Relaxed structures from a DFT study of these cases:
- the reaction Ni(Me2amd)* + H(Me2amd)(g) → Ni(Me2amd)2* + H* (on O) (Me2amd = N,N'-dimethylacetamidinate) at a top Ni atom (originally bonded to 5 O) on bare NiO(100)
- the reaction Ni(Me2amd)2* + 2 H* (on O) → Ni vacancy holding 2 H + Ni(Me2amd)2(g) (Me2amd = N,N'-dimethylacetamidinate) at a top Ni atom (originally bonded to 5 O) on bare NiO(100)
- the reaction Ni* + 2 H(Me2amd)(g) → Ni vacancy holding 2 H + Ni(Me2amd)2(g) (Me2amd = N,N'-dimethylacetamidinate) at a top Ni atom (originally bonded to 5 O) on bare NiO(100)
- the etch reaction NiO(s) + 2 H(Me2amd)(g) → Ni(Me2amd)2(g) + H2O(g) (Me2amd = N,N'-dimethylacetamidinate) of bulk NiO (Fm-3m)
- a top Ni atom (originally bonded to 5 O) carrying 1 Me2amd (the surface has 1 H on its O atoms; Me2amd = N,N'-dimethylacetamidinate) on bare NiO(100)
- a top Ni atom (originally bonded to 5 O) carrying 2 Me2amd (the surface has 2 H on its O atoms; Me2amd = N,N'-dimethylacetamidinate) on bare NiO(100)

They can include metastable forms and reference structures, such as a clean host or a free molecule. Learned potentials proposed many of the starting structures, and made any amorphous part.

A slab (C8H20N4Ni80O80), relaxed in r2SCAN+rVV10 with the first 64 atoms held:
192
Lattice="11.7531 0 0 2.9383 11.7208 0 0 0 27.5" pbc="T T F"
O 0 0.001 6
O 2.938 0.001 6
O 5.876 0.001 6
O 8.815 0.001 6
Ni 1.469 1.471 6.013
Ni 4.407 1.471 6.012
Ni 7.346 1.471 6.012
Ni 10.284 1.471 6.012
O 2.938 2.932 6
O 5.876 2.932 6
O 8.815 2.932 6
O 11.753 2.932 6
Ni 1.469 4.401 6.013
Ni 4.407 4.401 6.013
Ni 7.346 4.401 6.013
Ni 10.284 4.401 6.013
O 2.938 5.862 6
O 5.876 5.862 6
O 8.815 5.862 6
O 11.753 5.862 6
Ni 4.407 7.331 6.013
Ni 7.346 7.331 6.013
Ni 10.284 7.331 6.013
Ni 13.222 7.331 6.013
O 2.938 8.792 6
O 5.877 8.792 6
O 8.815 8.792 6
O 11.753 8.792 6
Ni 4.407 10.261 6.013
Ni 7.346 10.261 6.013
Ni 10.284 10.261 6.013
Ni 13.222 10.261 6.013
Ni 2.938 2.915 8.049
Ni 5.877 2.915 8.049
Ni 8.815 2.915 8.049
Ni 11.753 2.915 8.049
Ni 2.938 5.845 8.049
Ni 5.877 5.845 8.049
Ni 8.815 5.845 8.049
Ni 11.753 5.845 8.049
Ni 2.938 8.775 8.049
Ni 5.877 8.775 8.049
Ni 8.815 8.775 8.049
Ni 11.753 8.775 8.049
Ni 2.938 11.705 8.049
Ni 5.876 11.705 8.049
Ni 8.815 11.705 8.049
Ni 11.753 11.705 8.049
O 1.469 1.448 8.062
O 4.407 1.448 8.061
O 7.346 1.448 8.061
O 10.284 1.448 8.062
O 1.469 4.378 8.062
O 4.407 4.378 8.062
O 7.346 4.378 8.062
O 10.284 4.378 8.062
O 4.407 7.308 8.062
O 7.346 7.308 8.062
O 10.284 7.308 8.062
O 13.222 7.308 8.062
O 4.407 10.238 8.062
O 7.346 10.238 8.062
O 10.284 10.238 8.062
O 13.222 10.238 8.062
Ni 1.473 1.441 10.13
Ni 4.406 1.442 10.13
Ni 7.34 1.442 10.128
Ni 10.284 1.442 10.125
O 2.941 2.91 10.138
O 5.873 2.909 10.133
O 8.815 2.905 10.128
O 11.757 2.908 10.131
Ni 1.474 4.371 10.137
Ni 7.34 4.377 10.134
Ni 10.283 4.369 10.122
O 2.925 5.824 10.141
O 5.884 5.827 10.14
O 8.817 5.835 10.125
O 11.756 5.835 10.128
Ni 4.412 7.296 10.119
Ni 7.342 7.3 10.139
Ni 10.284 7.302 10.122
Ni 13.225 7.298 10.127
O 2.927 8.776 10.133
O 5.884 8.774 10.133
O 8.818 8.766 10.123
O 11.759 8.769 10.128
Ni 4.41 10.228 10.128
Ni 7.341 10.23 10.145
Ni 10.28 10.236 10.122
Ni 13.225 10.231 10.134
O 2.935 11.697 10.131
O 5.871 11.698 10.133
O 8.812 11.698 10.132
O 11.756 11.697 10.129
Ni 4.411 4.379 10.153
O 4.391 7.291 12.106
O 1.463 1.433 12.194
O 4.403 1.436 12.194
O 7.345 1.432 12.187
O 10.282 1.434 12.197
Ni 2.945 2.909 12.222
Ni 5.872 2.91 12.209
Ni 8.807 2.897 12.202
Ni 11.756 2.893 12.201
O 1.48 4.383 12.226
O 7.346 4.37 12.202
O 10.292 4.353 12.187
Ni 8.817 5.823 12.195
Ni 11.752 5.815 12.198
Ni 2.982 5.854 12.23
O 7.362 7.289 12.219
O 10.301 7.291 12.177
O 13.228 7.295 12.201
Ni 2.97 8.715 12.202
Ni 5.851 8.72 12.228
Ni 8.809 8.773 12.19
Ni 11.748 8.77 12.195
O 4.382 10.224 12.197
O 7.333 10.222 12.227
O 10.295 10.239 12.184
O 13.237 10.208 12.232
Ni 2.931 11.688 12.206
Ni 5.887 11.679 12.212
Ni 8.797 11.679 12.221
Ni 11.748 11.694 12.198
O 4.403 4.377 12.269
Ni 5.852 5.869 12.266
Ni 1.468 1.417 14.239
Ni 4.407 1.41 14.229
Ni 7.334 1.415 14.234
Ni 10.27 1.425 14.241
O 5.908 2.853 14.236
Ni 7.37 4.333 14.239
Ni 10.27 4.326 14.233
O 8.869 5.782 14.24
Ni 10.276 7.274 14.219
Ni 13.052 7.275 14.205
O 8.895 8.748 14.195
O 5.792 8.836 14.223
Ni 10.254 10.226 14.228
Ni 4.433 10.298 14.206
O 2.919 2.858 14.256
O 8.817 2.876 14.26
O 11.732 2.864 14.267
Ni 1.405 4.265 14.267
O 2.712 5.796 14.34
O 5.959 5.777 14.285
O 11.705 5.795 14.265
Ni 7.507 7.287 14.295
O 2.765 8.8 14.322
O 11.721 8.772 14.264
Ni 13.136 10.295 14.275
O 5.862 11.712 14.264
O 8.817 11.691 14.268
O 11.731 11.7 14.266
O 14.68 11.683 14.278
Ni 4.468 4.317 14.405
Ni 7.342 10.155 14.422
H 3.292 8.371 15.011
H 3.171 6.112 15.152
Ni 5.338 7.34 15.342
N 7.13 7.506 16.348
H 5.087 2.409 16.383
N 4.373 4.347 16.428
N 7.323 9.837 16.411
H 6.961 5.442 16.492
H 4.046 0.141 16.602
N 4.082 6.626 16.67
C 4.445 3.023 17.02
C 7.417 8.677 17.007
H 3.461 2.54 17.074
C 7.368 6.265 17.081
H 3.901 8.675 17.051
C 4.05 5.369 17.181
H 8.437 6.071 17.231
C 7.464 11.065 17.174
H 8.515 11.349 17.313
C 3.684 7.723 17.547
H 2.61 7.725 17.777
H 4.893 3.02 18.019
H 6.867 6.239 18.056
H 6.978 11.027 18.154
C 7.854 8.577 18.449
H 4.233 7.738 18.496
C 3.612 5.187 18.614
H 8.625 7.814 18.555
H 3.308 4.165 18.816
H 2.774 5.843 18.846
H 8.253 9.517 18.816
H 7.024 8.277 19.095
H 4.421 5.445 19.304

A slab (C8H20N4Ni80O80), relaxed in r2SCAN+rVV10 with the first 64 atoms held:
192
Lattice="11.7531 0 0 2.9383 11.7208 0 0 0 27.5" pbc="T T F"
O 0 0.001 6
O 2.938 0.001 6
O 5.876 0.001 6
O 8.815 0.001 6
Ni 1.469 1.471 6.013
Ni 4.407 1.471 6.012
Ni 7.346 1.471 6.012
Ni 10.284 1.471 6.012
O 2.938 2.932 6
O 5.876 2.932 6
O 8.815 2.932 6
O 11.753 2.932 6
Ni 1.469 4.401 6.013
Ni 4.407 4.401 6.013
Ni 7.346 4.401 6.013
Ni 10.284 4.401 6.013
O 2.938 5.862 6
O 5.876 5.862 6
O 8.815 5.862 6
O 11.753 5.862 6
Ni 4.407 7.331 6.013
Ni 7.346 7.331 6.013
Ni 10.284 7.331 6.013
Ni 13.222 7.331 6.013
O 2.938 8.792 6
O 5.877 8.792 6
O 8.815 8.792 6
O 11.753 8.792 6
Ni 4.407 10.261 6.013
Ni 7.346 10.261 6.013
Ni 10.284 10.261 6.013
Ni 13.222 10.261 6.013
Ni 2.938 2.915 8.049
Ni 5.877 2.915 8.049
Ni 8.815 2.915 8.049
Ni 11.753 2.915 8.049
Ni 2.938 5.845 8.049
Ni 5.877 5.845 8.049
Ni 8.815 5.845 8.049
Ni 11.753 5.845 8.049
Ni 2.938 8.775 8.049
Ni 5.877 8.775 8.049
Ni 8.815 8.775 8.049
Ni 11.753 8.775 8.049
Ni 2.938 11.705 8.049
Ni 5.876 11.705 8.049
Ni 8.815 11.705 8.049
Ni 11.753 11.705 8.049
O 1.469 1.448 8.062
O 4.407 1.448 8.061
O 7.346 1.448 8.061
O 10.284 1.448 8.062
O 1.469 4.378 8.062
O 4.407 4.378 8.062
O 7.346 4.378 8.062
O 10.284 4.378 8.062
O 4.407 7.308 8.062
O 7.346 7.308 8.062
O 10.284 7.308 8.062
O 13.222 7.308 8.062
O 4.407 10.238 8.062
O 7.346 10.238 8.062
O 10.284 10.238 8.062
O 13.222 10.238 8.062
Ni 1.472 1.436 10.131
Ni 4.404 1.437 10.13
Ni 7.341 1.441 10.126
Ni 10.286 1.441 10.125
O 2.938 2.91 10.135
O 5.871 2.909 10.131
O 8.811 2.908 10.128
O 11.756 2.907 10.131
Ni 1.473 4.37 10.134
Ni 4.41 4.378 10.133
Ni 7.34 4.378 10.134
Ni 10.282 4.37 10.123
O 2.926 5.826 10.132
O 5.885 5.827 10.14
O 8.817 5.835 10.126
O 11.759 5.832 10.128
Ni 4.413 7.302 10.12
Ni 7.34 7.303 10.141
Ni 10.283 7.3 10.121
Ni 13.225 7.303 10.126
O 2.928 8.776 10.14
O 5.882 8.772 10.138
O 8.815 8.765 10.12
O 11.756 8.766 10.125
Ni 7.339 10.23 10.146
Ni 10.282 10.236 10.119
Ni 13.228 10.231 10.135
O 2.94 11.696 10.134
O 5.872 11.697 10.139
O 8.815 11.7 10.13
O 11.758 11.699 10.126
Ni 4.411 10.227 10.151
O 4.39 7.283 12.108
O 1.467 1.442 12.198
O 4.405 1.446 12.195
O 7.342 1.44 12.191
O 10.276 1.441 12.188
Ni 2.936 2.895 12.21
Ni 5.876 2.9 12.201
Ni 8.805 2.901 12.201
Ni 11.753 2.89 12.201
O 1.488 4.384 12.232
O 4.396 4.381 12.212
O 7.33 4.371 12.207
O 10.29 4.354 12.188
Ni 8.812 5.825 12.198
Ni 11.752 5.812 12.196
Ni 2.973 5.865 12.205
O 7.359 7.281 12.224
O 10.302 7.284 12.174
O 13.229 7.291 12.198
Ni 2.979 8.728 12.226
Ni 5.847 8.722 12.244
Ni 8.814 8.774 12.181
Ni 11.748 8.769 12.19
O 7.348 10.226 12.224
O 10.299 10.242 12.175
O 13.228 10.209 12.218
Ni 2.94 11.676 12.215
Ni 5.882 11.662 12.233
Ni 8.801 11.68 12.216
Ni 11.752 11.696 12.194
Ni 5.851 5.877 12.263
O 4.392 10.217 12.253
Ni 1.46 1.396 14.234
Ni 4.412 1.395 14.233
Ni 7.336 1.419 14.238
Ni 10.266 1.425 14.232
Ni 4.437 4.266 14.223
Ni 7.363 4.34 14.246
Ni 10.261 4.33 14.234
O 8.849 5.788 14.241
Ni 10.276 7.273 14.215
Ni 13.047 7.271 14.2
O 5.885 8.815 14.218
O 8.921 8.756 14.175
Ni 10.27 10.23 14.221
O 14.648 11.711 14.241
O 2.951 0.007 14.258
O 2.937 2.882 14.275
O 5.878 2.869 14.264
O 8.805 2.885 14.262
O 11.73 2.866 14.267
Ni 1.393 4.255 14.273
O 2.799 5.738 14.34
O 5.864 5.718 14.332
O 11.721 5.785 14.27
Ni 7.509 7.354 14.298
O 2.69 8.751 14.315
O 11.706 8.763 14.254
Ni 13.146 10.286 14.262
O 8.837 11.699 14.261
O 11.733 11.701 14.262
Ni 7.371 10.163 14.425
Ni 4.45 10.266 14.396
H 3.261 6.205 15.049
H 3.174 8.451 15.116
Ni 5.355 7.326 15.357
N 7.169 7.501 16.332
H 1.922 0.503 16.416
H 7.123 5.426 16.429
N 7.435 9.828 16.414
N 4.229 10.252 16.413
H 4.477 0.174 16.539
N 4.032 7.965 16.662
H 0.24 0.304 16.929
C 7.414 8.671 17.016
C 4.181 11.584 16.988
H 3.96 5.913 17.062
C 7.42 6.261 17.065
C 3.909 9.224 17.156
C 7.604 11.043 17.194
H 8.483 6.125 17.3
C 3.649 6.854 17.529
H 8.624 11.152 17.579
H 2.565 6.782 17.69
H 6.846 6.182 17.996
H 6.904 11.112 18.033
H 4.52 11.619 18.027
H 4.133 6.884 18.513
C 7.643 8.56 18.504
C 3.365 9.401 18.555
H 8.461 7.87 18.715
H 2.938 10.389 18.694
H 2.592 8.665 18.768
H 6.755 8.149 18.994
H 7.877 9.514 18.962
H 4.154 9.265 19.302

A slab (C8H20N4Ni80O80), relaxed in r2SCAN+rVV10 with the first 64 atoms held:
192
Lattice="11.7531 0 0 2.9383 11.7208 0 0 0 27.5" pbc="T T F"
O 0 0.001 6
O 2.938 0.001 6
O 5.876 0.001 6
O 8.815 0.001 6
Ni 1.469 1.471 6.013
Ni 4.407 1.471 6.012
Ni 7.346 1.471 6.012
Ni 10.284 1.471 6.012
O 2.938 2.932 6
O 5.876 2.932 6
O 8.815 2.932 6
O 11.753 2.932 6
Ni 1.469 4.401 6.013
Ni 4.407 4.401 6.013
Ni 7.346 4.401 6.013
Ni 10.284 4.401 6.013
O 2.938 5.862 6
O 5.876 5.862 6
O 8.815 5.862 6
O 11.753 5.862 6
Ni 4.407 7.331 6.013
Ni 7.346 7.331 6.013
Ni 10.284 7.331 6.013
Ni 13.222 7.331 6.013
O 2.938 8.792 6
O 5.877 8.792 6
O 8.815 8.792 6
O 11.753 8.792 6
Ni 4.407 10.261 6.013
Ni 7.346 10.261 6.013
Ni 10.284 10.261 6.013
Ni 13.222 10.261 6.013
Ni 2.938 2.915 8.049
Ni 5.877 2.915 8.049
Ni 8.815 2.915 8.049
Ni 11.753 2.915 8.049
Ni 2.938 5.845 8.049
Ni 5.877 5.845 8.049
Ni 8.815 5.845 8.049
Ni 11.753 5.845 8.049
Ni 2.938 8.775 8.049
Ni 5.877 8.775 8.049
Ni 8.815 8.775 8.049
Ni 11.753 8.775 8.049
Ni 2.938 11.705 8.049
Ni 5.876 11.705 8.049
Ni 8.815 11.705 8.049
Ni 11.753 11.705 8.049
O 1.469 1.448 8.062
O 4.407 1.448 8.061
O 7.346 1.448 8.061
O 10.284 1.448 8.062
O 1.469 4.378 8.062
O 4.407 4.378 8.062
O 7.346 4.378 8.062
O 10.284 4.378 8.062
O 4.407 7.308 8.062
O 7.346 7.308 8.062
O 10.284 7.308 8.062
O 13.222 7.308 8.062
O 4.407 10.238 8.062
O 7.346 10.238 8.062
O 10.284 10.238 8.062
O 13.222 10.238 8.062
Ni 1.471 1.438 10.125
Ni 4.409 1.441 10.127
Ni 7.344 1.445 10.127
Ni 10.281 1.443 10.127
O 2.939 2.906 10.128
O 5.87 2.906 10.132
O 8.815 2.906 10.131
O 11.756 2.904 10.127
Ni 1.473 4.371 10.131
Ni 4.408 4.377 10.134
Ni 7.344 4.376 10.146
Ni 10.283 4.372 10.125
O 2.926 5.832 10.138
O 5.885 5.827 10.13
O 8.819 5.841 10.127
O 11.76 5.837 10.131
Ni 4.411 7.301 10.117
Ni 7.343 7.301 10.143
Ni 10.285 7.302 10.127
Ni 13.222 7.302 10.139
O 2.923 8.777 10.132
O 5.884 8.772 10.143
O 8.814 8.769 10.13
O 11.756 8.765 10.136
Ni 4.411 10.223 10.13
Ni 7.341 10.223 10.136
Ni 10.284 10.23 10.127
Ni 13.222 10.232 10.134
O 2.94 11.697 10.13
O 5.877 11.694 10.128
O 8.814 11.694 10.129
O 11.754 11.696 10.129
O 4.388 7.292 12.105
O 1.468 1.427 12.193
O 4.409 1.43 12.19
O 7.341 1.434 12.192
O 10.28 1.433 12.194
Ni 2.941 2.891 12.204
Ni 5.884 2.913 12.212
Ni 8.801 2.914 12.218
Ni 11.752 2.891 12.195
O 1.492 4.374 12.205
O 4.382 4.374 12.205
O 7.338 4.365 12.228
O 10.299 4.353 12.181
Ni 8.813 5.818 12.199
Ni 11.763 5.825 12.205
Ni 2.964 5.867 12.22
Ni 5.85 5.861 12.229
O 7.356 7.298 12.233
O 10.3 7.303 12.184
Ni 2.967 8.722 12.202
Ni 8.815 8.756 12.207
Ni 11.759 8.765 12.219
O 4.404 10.219 12.197
O 7.334 10.215 12.21
O 10.289 10.233 12.194
O 13.231 10.222 12.217
Ni 2.933 11.687 12.203
Ni 5.884 11.682 12.196
Ni 8.812 11.686 12.204
Ni 11.747 11.697 12.198
O 13.231 7.297 12.257
Ni 5.848 8.7 12.269
Ni 1.469 1.403 14.238
Ni 4.415 1.397 14.236
Ni 7.34 1.436 14.234
Ni 10.268 1.433 14.239
Ni 1.416 4.242 14.233
Ni 4.45 4.268 14.235
Ni 10.272 4.334 14.223
O 5.829 5.769 14.222
O 8.911 5.814 14.209
O 11.754 5.792 14.237
Ni 10.302 7.278 14.221
O 8.851 8.761 14.248
Ni 7.367 10.204 14.243
Ni 10.27 10.218 14.238
Ni 4.437 10.278 14.206
O 2.936 2.828 14.262
O 5.865 2.847 14.255
O 8.823 2.876 14.265
O 11.735 2.863 14.258
Ni 7.472 7.233 14.324
Ni 13.153 7.301 14.344
O 5.876 8.821 14.329
O 11.727 8.77 14.279
O 2.81 8.889 14.272
Ni 13.145 10.301 14.258
O 2.938 11.7 14.27
O 5.891 11.677 14.262
O 8.817 11.671 14.263
O 11.725 11.703 14.267
Ni 7.349 4.412 14.415
O 2.904 5.587 14.38
H 3.256 8.568 15.106
H 2.811 5.994 15.275
Ni 5.204 7.202 15.341
N 7.069 7.023 16.347
N 7.266 4.685 16.406
H 11.946 5.844 16.444
N 1.907 7.01 16.448
H 7.287 9.088 16.445
H 7.112 2.624 16.493
H 5.213 9.8 16.452
N 3.907 8.179 16.585
C 7.272 5.835 17.021
C 12.5 6.466 17.146
C 2.748 7.763 17.139
C 7.521 8.217 17.057
C 7.356 3.447 17.165
H 8.61 8.212 17.193
C 4.481 9.399 17.157
H 3.723 10.171 17.327
H 11.822 7.255 17.497
H 8.366 3.271 17.552
H 6.648 3.404 17.999
H 12.78 5.85 18.008
H 7.052 8.362 18.034
H 5.015 9.23 18.099
C 7.505 5.921 18.511
C 2.389 8.203 18.536
H 13.37 8.978 18.5
H 8.421 6.479 18.714
H 7.598 4.945 18.972
H 6.691 6.463 18.999
H 1.971 7.37 19.098
H 3.242 8.597 19.08

A slab (C8H20N4Ni80O80, net moment 2 μB), relaxed in r2SCAN+rVV10 with the first 64 atoms held:
192
Lattice="11.7531 0 0 2.9383 11.7208 0 0 0 27.5" pbc="T T F"
O 0 0.001 6
O 2.938 0.001 6
O 5.876 0.001 6
O 8.815 0.001 6
Ni 1.469 1.471 6.013
Ni 4.407 1.471 6.012
Ni 7.346 1.471 6.012
Ni 10.284 1.471 6.012
O 2.938 2.932 6
O 5.876 2.932 6
O 8.815 2.932 6
O 11.753 2.932 6
Ni 1.469 4.401 6.013
Ni 4.407 4.401 6.013
Ni 7.346 4.401 6.013
Ni 10.284 4.401 6.013
O 2.938 5.862 6
O 5.876 5.862 6
O 8.815 5.862 6
O 11.753 5.862 6
Ni 4.407 7.331 6.013
Ni 7.346 7.331 6.013
Ni 10.284 7.331 6.013
Ni 13.222 7.331 6.013
O 2.938 8.792 6
O 5.877 8.792 6
O 8.815 8.792 6
O 11.753 8.792 6
Ni 4.407 10.261 6.013
Ni 7.346 10.261 6.013
Ni 10.284 10.261 6.013
Ni 13.222 10.261 6.013
Ni 2.938 2.915 8.049
Ni 5.877 2.915 8.049
Ni 8.815 2.915 8.049
Ni 11.753 2.915 8.049
Ni 2.938 5.845 8.049
Ni 5.877 5.845 8.049
Ni 8.815 5.845 8.049
Ni 11.753 5.845 8.049
Ni 2.938 8.775 8.049
Ni 5.877 8.775 8.049
Ni 8.815 8.775 8.049
Ni 11.753 8.775 8.049
Ni 2.938 11.705 8.049
Ni 5.876 11.705 8.049
Ni 8.815 11.705 8.049
Ni 11.753 11.705 8.049
O 1.469 1.448 8.062
O 4.407 1.448 8.061
O 7.346 1.448 8.061
O 10.284 1.448 8.062
O 1.469 4.378 8.062
O 4.407 4.378 8.062
O 7.346 4.378 8.062
O 10.284 4.378 8.062
O 4.407 7.308 8.062
O 7.346 7.308 8.062
O 10.284 7.308 8.062
O 13.222 7.308 8.062
O 4.407 10.238 8.062
O 7.346 10.238 8.062
O 10.284 10.238 8.062
O 13.222 10.238 8.062
Ni 1.466 1.439 10.129
Ni 4.406 1.44 10.126
Ni 7.346 1.444 10.125
Ni 10.285 1.445 10.13
O 2.935 2.902 10.126
O 5.877 2.902 10.126
O 8.819 2.905 10.131
O 11.759 2.91 10.135
Ni 1.475 4.378 10.138
Ni 4.404 4.373 10.123
Ni 7.345 4.373 10.141
Ni 10.284 4.373 10.128
O 2.923 5.826 10.135
O 5.887 5.829 10.121
O 8.815 5.838 10.133
O 11.753 5.838 10.132
Ni 4.407 7.298 10.104
Ni 7.346 7.302 10.143
Ni 10.283 7.301 10.133
Ni 13.227 7.297 10.13
O 2.929 8.781 10.128
O 5.888 8.782 10.135
O 8.818 8.765 10.14
O 11.758 8.766 10.134
Ni 4.407 10.232 10.139
Ni 7.346 10.228 10.136
Ni 10.283 10.226 10.13
Ni 13.222 10.232 10.134
O 2.936 11.696 10.136
O 5.871 11.696 10.133
O 8.812 11.694 10.129
O 11.751 11.696 10.131
O 4.413 7.31 12.078
O 1.462 1.437 12.201
O 4.402 1.427 12.188
O 7.348 1.43 12.19
O 10.282 1.44 12.197
Ni 2.931 2.893 12.198
Ni 5.882 2.903 12.202
Ni 8.807 2.913 12.214
Ni 11.758 2.908 12.209
O 4.389 4.348 12.172
O 1.494 4.387 12.224
O 7.34 4.359 12.222
O 10.296 4.366 12.195
Ni 8.804 5.822 12.215
Ni 11.761 5.823 12.207
Ni 5.843 5.852 12.194
O 7.342 7.295 12.236
O 10.297 7.295 12.199
O 13.236 7.294 12.202
Ni 2.975 8.726 12.192
Ni 5.843 8.72 12.211
Ni 8.804 8.743 12.235
Ni 11.756 8.757 12.211
O 4.399 10.226 12.247
O 7.335 10.213 12.212
O 10.283 10.226 12.2
O 13.227 10.218 12.22
Ni 2.929 11.689 12.219
Ni 5.872 11.678 12.212
Ni 8.816 11.688 12.196
Ni 11.75 11.693 12.202
Ni 3.001 5.874 12.263
Ni 1.454 1.431 14.239
Ni 4.404 1.41 14.229
Ni 7.341 1.431 14.232
Ni 10.274 1.446 14.241
O 5.85 2.825 14.239
Ni 4.392 4.258 14.201
Ni 10.284 4.346 14.241
O 5.796 5.679 14.153
O 8.872 5.807 14.235
Ni 13.179 7.235 14.213
Ni 10.277 7.272 14.245
O 2.784 8.841 14.244
Ni 10.282 10.197 14.243
Ni 7.434 10.27 14.247
O 11.715 0 14.276
O 2.913 2.875 14.271
O 8.83 2.873 14.261
O 11.759 2.904 14.267
Ni 1.483 4.34 14.26
O 11.779 5.799 14.274
O 8.843 8.746 14.289
O 11.741 8.732 14.272
O 6.069 8.824 14.283
Ni 4.365 10.29 14.336
Ni 13.136 10.281 14.265
O 5.88 11.703 14.253
O 8.837 11.687 14.262
O 11.727 11.694 14.27
Ni 7.347 4.359 14.391
O 3.033 5.86 14.352
Ni 7.341 7.159 14.369
H 3.18 8.347 15.001
H 5.577 8.749 15.122
Ni 4.732 6.594 15.356
N 6.525 6.814 16.279
N 7.101 4.534 16.363
N 4.436 9.808 16.403
H 5.383 11.652 16.45
H 7.878 2.633 16.579
H 2.469 5.907 16.564
N 3.638 7.622 16.58
H 6.937 8.843 16.623
C 6.595 5.579 16.939
H 6.182 2.765 17.064
C 7.153 3.274 17.085
C 3.819 8.858 17.093
C 4.781 11.033 17.115
C 2.662 6.744 17.234
C 6.831 7.922 17.194
H 13.46 7.249 17.422
H 3.895 11.611 17.408
H 7.793 7.731 17.683
H 6.079 8.099 17.969
H 5.372 10.841 18.02
H 7.468 3.392 18.125
H 3.026 6.335 18.184
C 6.061 5.503 18.35
H 2.525 9.943 18.422
H 5.542 4.559 18.509
H 5.367 6.317 18.544
C 3.302 9.174 18.476
H 2.899 8.309 18.99
H 6.869 5.564 19.086
H 4.106 9.591 19.084
